Relaxed point defects in NaCuHfSe3 (P21/m)

Each is one defect in a periodic cell, named by the atoms that it adds and removes. Nearby atoms may have rearranged, and its site needn't be the most stable one. Unless it was free, the lattice is the bulk crystal's, which may come from another functional.

Hf in place of one Se atom (Cu8Hf9Na8Se23, charge +1, atomic moments summing to 0.6 μB), loosely relaxed in r2SCAN:
48
Lattice="-5.1912 0 -8.8546 7.7829 -7.6484 -0.222 -7.7829 -7.6484 0.222" pbc="T T T"
Hf -4.187 -6.701 -8.787
Se -2.153 -12.434 -7.791
Se 1.529 -8.595 -7.762
Se -6.125 -8.567 -7.669
Se -2.355 -8.48 -7.716
Se -2.351 -4.888 -7.7
Se -6.108 -4.829 -7.678
Hf -0.202 -10.575 -7.631
Se -9.958 -8.591 -7.568
Se -6.254 -12.423 -7.535
Hf -0.252 -6.676 -7.491
Hf -8.025 -10.475 -7.395
Hf -8.065 -6.709 -7.412
Na -4.099 -14.333 -6.314
Na -4.016 -10.631 -6.238
Na -4.016 -2.75 -6.234
Cu 0.796 -8.651 -5.469
Cu 0.805 -4.75 -5.459
Na -3.246 -6.692 -5.413
Cu -6.813 -8.608 -5.319
Cu -6.796 -4.805 -5.323
Se -0.577 -10.611 -5.043
Se -0.596 -2.797 -5.032
Se -8.28 -6.699 -4.815
Se -0.494 -6.701 -4.823
Se 2.943 -8.439 -4.18
Se -4.657 -8.688 -4.056
Se -4.645 -4.692 -4.051
Se -4.844 -12.58 -3.947
Cu 1.633 -10.469 -3.754
Cu -6.05 -6.687 -3.597
Cu -6.169 -10.562 -3.528
Cu 1.341 -6.695 -2.811
Na -1.127 -0.897 -2.655
Na -1.141 -12.469 -2.635
Na -1.097 -8.705 -2.631
Na -1.086 -4.686 -2.635
Hf 2.921 -8.637 -1.634
Hf 2.863 -4.744 -1.611
Hf -4.954 -8.621 -1.467
Hf -4.955 -4.783 -1.459
Se 1.022 -10.524 -1.426
Se 4.777 -6.684 -1.382
Se 0.996 -2.814 -1.419
Se -6.758 -6.68 -1.273
Se -3.012 -6.691 -1.298
Se -3.011 -10.523 -1.24
Se -2.993 -2.868 -1.247

Hf in place of one Se atom (Cu8Hf9Na8Se23, charge +5, atomic moments summing to 0.6 μB), relaxed in r2SCAN:
48
Lattice="-5.1912 0 -8.8546 7.7829 -7.6484 -0.222 -7.7829 -7.6484 0.222" pbc="T T T"
Se 1.611 -8.764 -7.788
Se -2.156 -4.832 -7.752
Se -2.227 -8.666 -7.742
Se -2.319 -12.57 -7.642
Hf -0.3 -10.486 -7.647
Se -6.425 -8.625 -7.623
Se -6.109 -12.624 -7.521
Hf -0.283 -6.903 -7.542
Se -6.127 -4.723 -7.462
Hf -7.85 -6.515 -7.402
Hf -7.875 -10.86 -7.345
Na -4.331 -10.367 -6.779
Na -4.325 -14.641 -6.483
Na -3.996 -6.713 -6.416
Na -3.952 -2.998 -6.224
Cu 1.02 -8.621 -5.468
Cu 0.947 -4.928 -5.43
Cu -6.924 -8.786 -5.308
Hf -2.087 -12.474 -5.148
Cu -6.904 -4.808 -5.131
Se -0.558 -3.01 -5.019
Se -0.496 -6.803 -4.926
Se -0.579 -10.512 -4.84
Se -8.383 -6.843 -4.721
Se 3.209 -8.697 -4.262
Se -4.661 -8.66 -4.215
Se -4.471 -12.496 -4.125
Se -4.692 -4.867 -4.053
Cu 1.747 -6.79 -3.772
Cu -6.093 -10.604 -3.656
Cu 1.742 -10.544 -3.726
Cu -6.103 -6.79 -3.576
Na -1.122 -4.886 -2.608
Na -1.09 -8.564 -2.45
Na -1.16 -1.152 -2.5
Hf -4.944 -8.719 -1.729
Hf 2.866 -8.642 -1.656
Na -0.977 -12.488 -1.598
Hf 2.914 -4.862 -1.561
Se 4.789 -6.792 -1.458
Se 1.067 -6.713 -1.471
Hf -5.023 -4.858 -1.539
Se 1.077 -2.952 -1.538
Se 1.037 -10.548 -1.421
Se -6.736 -6.868 -1.228
Se -3.079 -3.029 -1.199
Se -3.063 -10.486 -1.149
Se -3.147 -6.769 -1.124

Hf in place of one Se atom (Cu8Hf9Na8Se23, charge -1, atomic moments summing to 0.7 μB), loosely relaxed in r2SCAN:
48
Lattice="-5.1912 0 -8.8546 7.7829 -7.6484 -0.222 -7.7829 -7.6484 0.222" pbc="T T T"
Hf -4.166 -6.702 -8.771
Se -2.125 -12.437 -7.785
Se 1.578 -8.556 -7.727
Se -6.07 -8.526 -7.681
Se -2.373 -8.55 -7.682
Se -2.432 -4.902 -7.703
Se -6.122 -4.758 -7.695
Hf -0.349 -10.325 -7.635
Se -9.881 -8.604 -7.559
Se -6.217 -12.483 -7.491
Hf -0.344 -6.685 -7.527
Hf -8.25 -10.839 -7.44
Hf -7.947 -6.68 -7.413
Na -4.078 -14.341 -6.367
Na -4.176 -10.657 -6.289
Na -4.129 -2.705 -6.281
Cu 0.803 -8.631 -5.449
Na -3.317 -6.715 -5.43
Cu 0.79 -4.777 -5.431
Cu -6.759 -8.555 -5.323
Cu -6.771 -4.801 -5.341
Se -0.567 -10.601 -5.025
Se -0.556 -2.781 -5.029
Se -8.239 -6.684 -4.817
Se -0.581 -6.71 -4.835
Se 2.929 -8.438 -4.175
Se -4.607 -4.672 -4.053
Se -4.61 -8.709 -4.028
Se -4.866 -12.595 -3.937
Cu 1.646 -10.48 -3.754
Cu -5.987 -6.684 -3.591
Cu -6.146 -10.558 -3.52
Cu 1.341 -6.691 -2.887
Na -1.082 -12.454 -2.653
Na -1.072 -0.941 -2.686
Na -1.056 -8.672 -2.564
Na -1.078 -4.684 -2.618
Hf 2.831 -8.511 -1.58
Hf 2.885 -4.822 -1.565
Se 1.005 -10.55 -1.435
Hf -4.932 -8.648 -1.423
Se 4.843 -6.699 -1.411
Hf -4.925 -4.728 -1.438
Se 1.012 -2.842 -1.415
Se -6.714 -6.689 -1.288
Se -2.998 -6.687 -1.306
Se -3.015 -2.797 -1.26
Se -2.97 -10.56 -1.245

Hf in place of one Se atom (Cu8Hf9Na8Se23, charge -3, atomic moments summing to 2 μB), loosely relaxed in r2SCAN:
48
Lattice="-5.1912 0 -8.8546 7.7829 -7.6484 -0.222 -7.7829 -7.6484 0.222" pbc="T T T"
Se 1.533 -8.503 -7.772
Se -2.24 -12.41 -7.711
Se -6.295 -12.535 -7.561
Hf -0.327 -10.328 -7.569
Se -2.462 -8.724 -7.575
Se -2.439 -4.68 -7.591
Se -10.017 -8.627 -7.501
Se -6.312 -8.619 -7.504
Se -6.307 -4.76 -7.507
Hf -0.711 -6.724 -7.439
Hf -8.121 -10.665 -7.343
Hf -8.106 -6.678 -7.318
Na -4.249 -10.613 -6.299
Na -4.27 -6.686 -6.343
Na -4.241 -2.783 -6.292
Na -4.033 -14.346 -6.189
Cu 0.931 -8.519 -5.388
Cu 0.943 -4.886 -5.388
Cu -6.945 -8.598 -5.191
Cu -6.94 -4.787 -5.194
Se -0.534 -10.441 -4.958
Se -0.53 -2.962 -4.958
Se -8.433 -6.693 -4.698
Se -0.574 -6.697 -4.723
Se 3.248 -8.596 -4.172
Se -4.549 -12.436 -3.966
Se -4.67 -8.573 -3.999
Se -4.668 -4.806 -3.994
Cu 1.717 -10.501 -3.785
Cu 1.773 -6.697 -3.667
Cu -6.066 -10.522 -3.562
Cu -6.171 -6.69 -3.505
Na -1.09 -1.242 -2.86
Na -1.05 -12.16 -2.825
Na -0.998 -8.521 -2.424
Na -0.991 -4.882 -2.41
Se 1.08 -10.404 -1.456
Se 1.084 -2.988 -1.458
Hf -5.021 -8.702 -1.393
Hf 3.227 -8.37 -1.42
Hf 3.216 -5.033 -1.443
Hf -5.022 -4.688 -1.381
Se 1.15 -6.698 -1.348
Se -2.979 -10.462 -1.2
Se -6.901 -6.696 -1.217
Se -3.132 -6.699 -1.193
Se -2.98 -2.942 -1.197
Hf 5.727 -6.718 -0.896

Hf in place of one Na atom (Cu8Hf9Na7Se24, charge +3), loosely relaxed in r2SCAN:
48
Lattice="-5.1912 0 -8.8546 7.7829 -7.6484 -0.222 -7.7829 -7.6484 0.222" pbc="T T T"
Se -2.149 -8.596 -7.732
Se 1.676 -8.511 -7.689
Se -2.146 -4.779 -7.733
Se -2.286 -12.476 -7.601
Se -6.082 -12.551 -7.478
Se -6.261 -8.599 -7.482
Hf -0.306 -6.687 -7.504
Se -6.251 -4.775 -7.478
Hf -0.323 -10.6 -7.444
Se -10.072 -8.549 -7.373
Hf -8.133 -10.396 -7.232
Hf -8.057 -6.679 -7.186
Na -4.061 -10.397 -6.314
Na -4.065 -6.686 -6.256
Na -4.059 -2.987 -6.303
Hf -4.56 -14.341 -6.109
Cu 0.932 -8.55 -5.409
Cu 0.944 -4.849 -5.423
Cu -6.911 -8.608 -5.153
Cu -6.908 -4.782 -5.149
Se -0.518 -10.451 -4.881
Se -0.595 -6.693 -4.902
Se -0.5 -2.951 -4.887
Se -8.374 -6.695 -4.611
Se 3.285 -8.534 -4.349
Se -4.499 -12.496 -4.135
Se -4.634 -8.595 -3.981
Se -4.641 -4.777 -3.972
Cu 1.742 -10.476 -3.753
Cu 1.714 -6.692 -3.82
Cu -6.032 -10.548 -3.536
Cu -6.121 -6.691 -3.467
Na -1.062 -12.404 -2.554
Na -1.061 -0.989 -2.564
Na -1.165 -8.572 -2.509
Na -1.165 -4.813 -2.511
Hf 2.92 -8.614 -1.575
Hf 2.925 -4.779 -1.576
Se 1.1 -6.688 -1.508
Se 1.056 -10.456 -1.442
Hf -4.951 -8.588 -1.41
Se 4.806 -6.694 -1.42
Hf -4.96 -4.795 -1.395
Se 1.072 -2.923 -1.446
Se -3.003 -10.498 -1.126
Se -6.771 -6.694 -1.149
Se -3.064 -6.689 -1.107
Se -3.014 -2.885 -1.13

Hf in place of one Na atom (Cu8Hf9Na7Se24, charge +2, atomic moments summing to 0.7 μB), loosely relaxed in r2SCAN:
48
Lattice="-5.1912 0 -8.8546 7.7829 -7.6484 -0.222 -7.7829 -7.6484 0.222" pbc="T T T"
Se -2.128 -8.58 -7.722
Se 1.667 -8.639 -7.701
Se -2.123 -4.801 -7.721
Se -2.256 -12.447 -7.631
Se -6.108 -12.406 -7.482
Hf -0.307 -10.566 -7.459
Se -6.262 -8.591 -7.481
Hf -0.161 -6.692 -7.467
Se -6.26 -4.789 -7.483
Se -10.045 -8.579 -7.403
Hf -8.107 -10.437 -7.245
Hf -8.078 -6.682 -7.196
Na -4.031 -10.397 -6.315
Na -4.077 -6.685 -6.307
Hf 2.99 -6.687 -6.337
Na -4.029 -2.988 -6.31
Cu 0.903 -8.587 -5.395
Cu 0.908 -4.809 -5.396
Cu -6.902 -8.604 -5.157
Cu -6.895 -4.789 -5.156
Se -0.535 -10.481 -4.883
Se -0.605 -6.696 -4.892
Se -0.527 -2.918 -4.883
Se -8.363 -6.695 -4.613
Se 3.246 -8.542 -4.323
Se -4.531 -12.492 -4.104
Se -4.622 -8.592 -3.983
Se -4.625 -4.778 -3.977
Cu 1.742 -10.483 -3.751
Cu 1.681 -6.691 -3.8
Cu -6.032 -10.539 -3.53
Cu -6.109 -6.689 -3.472
Na -1.065 -12.42 -2.563
Na -1.07 -0.975 -2.57
Na -1.143 -8.596 -2.518
Na -1.151 -4.793 -2.52
Hf 2.921 -8.599 -1.562
Hf 2.924 -4.787 -1.56
Se 1.084 -6.689 -1.484
Se 1.069 -10.464 -1.435
Hf -4.938 -8.586 -1.398
Se 4.832 -6.692 -1.395
Hf -4.942 -4.797 -1.389
Se 1.076 -2.916 -1.439
Se -3.013 -2.874 -1.15
Se -3.004 -10.509 -1.15
Se -6.769 -6.692 -1.148
Se -3.037 -6.69 -1.131

Hf in place of one Cu atom (Cu7Hf9Na8Se24, charge +3), relaxed in r2SCAN:
48
Lattice="-5.1912 0 -8.8546 7.7829 -7.6484 -0.222 -7.7829 -7.6484 0.222" pbc="T T T"
Se -2.167 -12.417 -7.715
Se 1.594 -8.642 -7.718
Hf -0.139 -6.692 -7.653
Se -2.149 -8.561 -7.594
Se -2.149 -4.828 -7.596
Se -6.19 -12.393 -7.496
Hf -0.246 -10.588 -7.463
Se -9.948 -8.61 -7.495
Se -6.211 -8.594 -7.487
Se -6.21 -4.792 -7.49
Hf -8.033 -10.444 -7.245
Hf -8.051 -6.688 -7.248
Na -3.967 -14.34 -6.517
Na -4.066 -10.474 -6.352
Na -4.055 -2.905 -6.354
Na -4.159 -6.691 -6.234
Cu 0.864 -8.745 -5.435
Cu 0.863 -4.643 -5.437
Cu -6.908 -8.595 -5.172
Cu -6.898 -4.801 -5.176
Se -0.616 -10.548 -4.886
Se -0.526 -6.692 -4.94
Se -0.624 -2.848 -4.888
Se -8.376 -6.696 -4.668
Se 3.15 -8.68 -4.179
Se -4.636 -12.348 -3.955
Se -4.667 -8.621 -3.979
Se -4.66 -4.754 -3.976
Hf 1.714 -6.692 -3.764
Cu 1.604 -10.558 -3.665
Cu -6.123 -6.686 -3.483
Cu -6.188 -10.463 -3.434
Na -1.091 -12.456 -2.591
Na -1.219 -8.644 -2.553
Na -1.23 -4.743 -2.562
Na -1.092 -0.932 -2.59
Hf -4.969 -8.551 -1.402
Se 1.076 -6.691 -1.357
Se 4.747 -6.69 -1.429
Hf -4.966 -4.837 -1.4
Se 1.018 -10.523 -1.328
Hf 2.962 -8.799 -1.321
Hf 2.961 -4.583 -1.324
Se 1.015 -2.862 -1.322
Se -2.98 -10.478 -1.188
Se -6.801 -6.691 -1.155
Se -3.029 -6.694 -1.177
Se -2.978 -2.904 -1.184

Hf in place of one Cu atom (Cu7Hf9Na8Se24, charge +2, atomic moments summing to 0.7 μB), loosely relaxed in r2SCAN:
48
Lattice="-5.1912 0 -8.8546 7.7829 -7.6484 -0.222 -7.7829 -7.6484 0.222" pbc="T T T"
Se -2.176 -12.425 -7.705
Se 1.589 -8.636 -7.747
Hf -0.191 -6.719 -7.65
Se -2.14 -8.574 -7.644
Se -2.144 -4.814 -7.578
Se -6.2 -12.413 -7.486
Hf -0.266 -10.562 -7.496
Se -9.941 -8.614 -7.483
Se -6.213 -8.597 -7.471
Se -6.212 -4.797 -7.473
Hf -8.027 -10.466 -7.235
Hf -8.045 -6.683 -7.234
Na -4.012 -14.353 -6.556
Na -4.066 -2.915 -6.366
Na -4.058 -10.47 -6.348
Na -4.133 -6.702 -6.256
Cu 0.903 -8.755 -5.456
Cu 0.891 -4.672 -5.415
Cu -6.91 -8.599 -5.158
Cu -6.904 -4.808 -5.167
Se -0.602 -10.543 -4.889
Se -0.486 -6.722 -4.905
Se -0.608 -2.867 -4.875
Se -8.379 -6.703 -4.653
Se 3.237 -8.734 -4.263
Se -4.659 -8.617 -3.973
Se -4.651 -4.772 -3.981
Se -4.633 -12.376 -3.93
Cu 1.626 -10.552 -3.691
Hf 1.765 -6.769 -3.707
Cu -6.118 -6.686 -3.478
Cu -6.175 -10.469 -3.434
Na -1.096 -12.437 -2.576
Na -1.121 -0.944 -2.561
Na -1.198 -8.638 -2.535
Na -1.214 -4.731 -2.524
Hf 2.857 -8.698 -1.491
Se 0.987 -10.521 -1.369
Hf -4.96 -8.552 -1.391
Se 4.734 -6.662 -1.445
Hf -4.946 -4.787 -1.399
Se 1.051 -6.61 -1.271
Hf 2.916 -4.585 -1.337
Se 0.998 -2.832 -1.328
Se -2.993 -10.471 -1.166
Se -6.783 -6.679 -1.153
Se -3.034 -6.689 -1.166
Se -3.008 -2.886 -1.162

One interstitial Cu atom (Cu19Hf18Na18Se54, charge +1), relaxed in r2SCAN:
109
Lattice="7.7829 -11.4727 -0.222 -10.3747 0 9.2986 -5.1912 -11.4727 -8.8546" pbc="T T T"
Se 1.572 -20.076 -7.687
Se -2.184 -16.274 -7.691
Hf -0.246 -18.177 -7.446
Na -4.049 -14.348 -6.328
Na -4.054 -10.509 -6.323
Cu 0.899 -20.077 -5.369
Cu 0.9 -16.253 -5.363
Cu -6.889 -12.431 -5.171
Se -0.572 -18.166 -4.865
Se -0.565 -14.332 -4.864
Se -0.568 -10.52 -4.862
Se -8.349 -10.518 -4.653
Se 3.155 -16.268 -4.183
Se -4.619 -20.076 -3.981
Se -4.624 -16.244 -3.975
Se -4.595 -12.43 -4.025
Se -4.629 -8.617 -3.968
Cu 1.679 -18.177 -3.687
Cu 1.694 -14.35 -3.681
Cu 1.693 -10.504 -3.679
Cu -6.09 -18.161 -3.474
Cu -6.083 -14.317 -3.505
Cu -6.086 -10.545 -3.503
Na -1.181 -20.067 -2.584
Na -1.129 -16.258 -2.559
Na -9.05 -12.424 -2.457
Na -1.109 -12.43 -2.545
Na -1.127 -8.6 -2.546
Na -1.148 -4.775 -2.54
Na -8.976 -16.267 -2.35
Hf 2.839 -16.248 -1.6
Hf 2.843 -12.422 -1.597
Hf 2.842 -8.594 -1.598
Hf -4.824 -12.429 -1.464
Hf -4.937 -20.079 -1.402
Hf -4.916 -16.284 -1.392
Se 1.019 -14.343 -1.366
Se 4.751 -14.343 -1.369
Se 1.021 -10.513 -1.364
Se 4.754 -10.514 -1.373
Hf -4.92 -8.572 -1.385
Se 1.019 -6.684 -1.367
Se -6.759 -21.982 -1.152
Se -6.758 -18.157 -1.156
Se -6.77 -14.354 -1.191
Hf -12.72 -12.427 -1.165
Se -6.771 -10.505 -1.19
Se -3.018 -18.159 -1.139
Se -3.009 -14.346 -1.145
Se -3.012 -10.508 -1.143
Se -6.764 -6.702 -1.145
Se -3.022 -6.695 -1.141
Se -10.807 -14.338 -0.922
Se -10.805 -10.508 -0.922
Cu -6.92 -12.429 0.308
Se 3.023 -12.432 1.171
Se 3.023 -8.602 1.169
Se -1.026 -16.258 1.397
Se -4.761 -16.248 1.382
Se -4.762 -12.428 1.433
Se -1.058 -12.43 1.389
Hf 4.933 -10.518 1.391
Se -4.766 -8.614 1.386
Se -1.032 -8.598 1.391
Se -4.768 -4.782 1.391
Se -1.029 -4.788 1.387
Se -1.03 -0.96 1.369
Se -8.807 -16.247 1.615
Hf -2.838 -14.37 1.645
Se -12.529 -12.427 1.612
Se -8.863 -12.425 1.623
Hf -2.836 -10.483 1.645
Se -12.564 -8.583 1.603
Se -8.81 -8.605 1.619
Hf -2.86 -6.684 1.636
Hf -2.848 -2.875 1.617
Hf -10.677 -14.399 1.851
Hf -10.678 -10.461 1.854
Hf -10.631 -6.692 1.864
Na 1.144 -10.515 2.551
Na 1.135 -6.707 2.563
Na -6.638 -18.155 2.808
Na -6.63 -6.686 2.806
Na -6.632 -2.864 2.802
Na -6.586 -14.397 2.91
Na -6.589 -10.458 2.927
Cu -1.701 -12.426 3.712
Cu -1.689 -8.6 3.714
Cu -1.692 -4.786 3.707
Cu -9.478 -8.6 3.94
Cu -9.476 -4.78 3.941
Cu -9.455 -12.426 3.97
Se -3.163 -14.34 4.221
Se -3.161 -10.509 4.222
Se -3.164 -6.691 4.219
Se -3.158 -2.869 4.204
Se -10.955 -6.688 4.441
Se 0.57 -12.425 4.879
Se -7.211 -12.428 5.114
Se -7.222 -8.588 5.115
Se -7.215 -4.779 5.102
Cu -0.898 -10.514 5.383
Cu -8.696 -6.681 5.612
Cu -8.681 -2.862 5.607
Na -3.74 -8.6 6.542
Na -3.733 -12.425 6.553
Hf -7.53 -4.777 7.684
Se -5.619 -6.689 7.938
Se -9.349 -2.863 7.926

One Na vacancy (Cu18Hf18Na17Se54, charge -1), relaxed in r2SCAN:
107
Lattice="7.7829 -11.4727 -0.222 -10.3747 0 9.2986 -5.1912 -11.4727 -8.8546" pbc="T T T"
Se 1.551 -20.071 -7.693
Se -2.17 -16.248 -7.704
Hf -0.254 -18.178 -7.452
Na -4.049 -14.233 -6.304
Cu 0.904 -20.081 -5.375
Cu 0.903 -16.261 -5.374
Cu -6.879 -12.429 -5.152
Se -0.576 -18.162 -4.867
Se -0.561 -14.339 -4.876
Se -0.55 -10.518 -4.866
Se -8.356 -10.516 -4.648
Se 3.168 -16.266 -4.212
Se -4.604 -20.074 -3.988
Se -4.617 -16.241 -3.988
Se -4.637 -12.423 -3.976
Se -4.635 -8.614 -3.977
Cu 1.693 -18.176 -3.693
Cu 1.706 -14.345 -3.712
Cu 1.707 -10.52 -3.714
Cu -6.075 -18.161 -3.484
Cu -6.092 -14.331 -3.468
Cu -6.09 -10.515 -3.475
Na -1.124 -20.075 -2.559
Na -1.13 -16.248 -2.562
Na -1.156 -12.42 -2.576
Na -1.166 -8.624 -2.577
Na -1.135 -4.785 -2.554
Na -8.908 -16.255 -2.322
Na -8.909 -12.43 -2.331
Hf 2.854 -16.257 -1.627
Hf 2.861 -12.429 -1.626
Hf 2.858 -8.608 -1.623
Hf -4.913 -20.079 -1.388
Hf -4.925 -16.249 -1.401
Se 1.032 -14.338 -1.393
Se 4.765 -14.344 -1.377
Hf -4.943 -12.425 -1.419
Se 1.033 -10.519 -1.395
Se 4.771 -10.516 -1.372
Hf -4.943 -8.607 -1.42
Se 1.032 -6.696 -1.39
Se -6.738 -21.989 -1.163
Se -6.743 -18.169 -1.164
Se -3.005 -18.155 -1.174
Se -3.02 -14.336 -1.154
Hf -12.698 -12.421 -1.165
Se -3.022 -6.696 -1.154
Se -6.756 -14.351 -1.146
Se -6.762 -10.516 -1.15
Se -3.025 -10.517 -1.146
Se -6.757 -6.684 -1.149
Se -10.791 -14.35 -0.954
Se -10.784 -10.517 -0.946
Se 3.022 -12.427 1.149
Se 3.02 -8.61 1.15
Se -4.758 -16.264 1.38
Se -1.028 -16.257 1.382
Se -4.758 -12.435 1.383
Se -1.033 -12.431 1.383
Hf 4.965 -10.515 1.408
Se -4.756 -8.605 1.381
Se -1.031 -8.609 1.382
Se -4.759 -4.782 1.375
Se -1.031 -4.78 1.388
Se -1.038 -0.963 1.386
Se -8.812 -16.257 1.605
Hf -2.853 -14.352 1.622
Se -12.528 -12.431 1.586
Se -8.803 -12.425 1.6
Hf -2.858 -10.52 1.626
Se -12.527 -8.609 1.588
Se -8.804 -8.615 1.6
Hf -2.851 -6.69 1.624
Hf -2.844 -2.85 1.628
Hf -10.638 -14.328 1.829
Hf -10.665 -10.525 1.848
Hf -10.637 -6.722 1.83
Na 1.147 -10.517 2.548
Na 1.151 -6.675 2.548
Na -6.652 -18.274 2.769
Na -6.652 -14.357 2.758
Na -6.645 -10.521 2.762
Na -6.647 -6.692 2.767
Na -6.636 -2.877 2.773
Cu -1.683 -12.431 3.707
Cu -1.679 -8.605 3.706
Cu -1.69 -4.775 3.708
Cu -9.459 -12.431 3.92
Cu -9.46 -8.606 3.92
Cu -9.472 -4.783 3.923
Se -3.158 -14.344 4.211
Se -3.153 -10.517 4.214
Se -3.155 -6.693 4.213
Se -3.169 -2.87 4.213
Se -10.938 -6.697 4.424
Se 0.584 -12.433 4.868
Se -7.192 -12.435 5.088
Se -7.194 -8.605 5.09
Se -7.205 -4.784 5.089
Cu -0.882 -10.516 5.374
Cu -8.675 -6.697 5.591
Cu -8.672 -2.869 5.593
Na -3.718 -12.432 6.526
Na -3.72 -8.608 6.528
Hf -7.518 -4.78 7.678
Se -5.612 -6.694 7.92
Se -9.338 -2.865 7.913
